Relaxed structures: KH3Cu2S2O10

In KH3Cu2S2O10, every K atom was replaced by Rb, Cs or Tl. Each began in the structure of KH3Cu2S2O10, and the atoms and the lattice relaxed within its symmetry.

KH3Cu2S2O10 (C2/m), spin-polarized, relaxed in PBEsol (Quantum ESPRESSO):
{"group": "C2/m", "cell": {"a": 8.998, "b": 6.278, "c": 7.638, "beta": 119.2}, "sites": [["Cu", "4f", 0.25, 0.25, 0.5], ["H", "2c", 0, 0, 0.5], ["H", "4i", 0.2093, 0, 0.7227], ["K", "2a", 0, 0, 0], ["O", "4i", 0.1546, 0, 0.5719], ["O", "4i", 0.1808, 0.5, 0.6856], ["O", "4i", 0.1939, 0.5, 0.0107], ["O", "8j", 0.0296, 0.3036, 0.2636], ["S", "4i", 0.0809, 0.5, 0.7931]]}

RbH3Cu2S2O10 (C2/m), spin-polarized, not the ground state, relaxed in PBEsol (Quantum ESPRESSO):
{"group": "C2/m", "cell": {"a": 9.042, "b": 6.326, "c": 7.815, "beta": 117.87}, "sites": [["Cu", "4f", 0.25, 0.25, 0.5], ["H", "2c", 0, 0, 0.5], ["H", "4i", 0.2037, 0, 0.7141], ["O", "4i", 0.1526, 0, 0.5697], ["O", "4i", 0.1768, 0.5, 0.6798], ["O", "4i", 0.177, 0.5, 0.9919], ["O", "8j", 0.0359, 0.305, 0.2758], ["Rb", "2a", 0, 0, 0], ["S", "4i", 0.0732, 0.5, 0.7814]]}

TlH3Cu2S2O10 (C2/m), relaxed in PBEsol (Quantum ESPRESSO):
{"group": "C2/m", "cell": {"a": 9.046, "b": 6.44, "c": 7.73, "beta": 118.21}, "sites": [["Cu", "4f", 0.25, 0.25, 0.5], ["H", "2c", 0, 0, 0.5], ["H", "4i", 0.2049, 0, 0.7124], ["O", "4i", 0.1533, 0, 0.5655], ["O", "4i", 0.1747, 0.5, 0.6799], ["O", "4i", 0.1787, 0.5, 0.9977], ["O", "8j", 0.0364, 0.3081, 0.2727], ["S", "4i", 0.0731, 0.5, 0.7843], ["Tl", "2a", 0, 0, 0]]}

RbH3Cu2S2O10 (C2/m), held on the lattice of KH3Cu2S2O10, spin-polarized, relaxed in r2SCAN (VASP):
{"group": "C2/m", "cell": {"a": 8.95, "b": 6.244, "c": 7.643, "beta": 118.19}, "sites": [["Cu", "4f", 0.25, 0.25, 0.5], ["H", "2c", 0, 0, 0.5], ["H", "4i", 0.2027, 0, 0.7198], ["O", "4i", 0.1534, 0, 0.5747], ["O", "4i", 0.1805, 0.5, 0.6818], ["O", "4i", 0.1815, 0.5, 0.999], ["O", "8j", 0.0314, 0.3048, 0.2745], ["Rb", "2a", 0, 0, 0], ["S", "4i", 0.0773, 0.5, 0.7852]]}

RbH3Cu2S2O10 (C2/m), held on the lattice of KH3Cu2S2O10, spin-polarized, relaxed in PBEsol (Quantum ESPRESSO):
{"group": "C2/m", "cell": {"a": 8.998, "b": 6.278, "c": 7.638, "beta": 119.2}, "sites": [["Cu", "4f", 0.25, 0.25, 0.5], ["H", "2c", 0, 0, 0.5], ["H", "4i", 0.209, 0, 0.7237], ["O", "4i", 0.1546, 0, 0.5731], ["O", "4i", 0.1788, 0.5, 0.6817], ["O", "4i", 0.1885, 0.5, 0.0067], ["O", "8j", 0.0311, 0.3038, 0.2693], ["Rb", "2a", 0, 0, 0], ["S", "4i", 0.0786, 0.5, 0.7885]]}
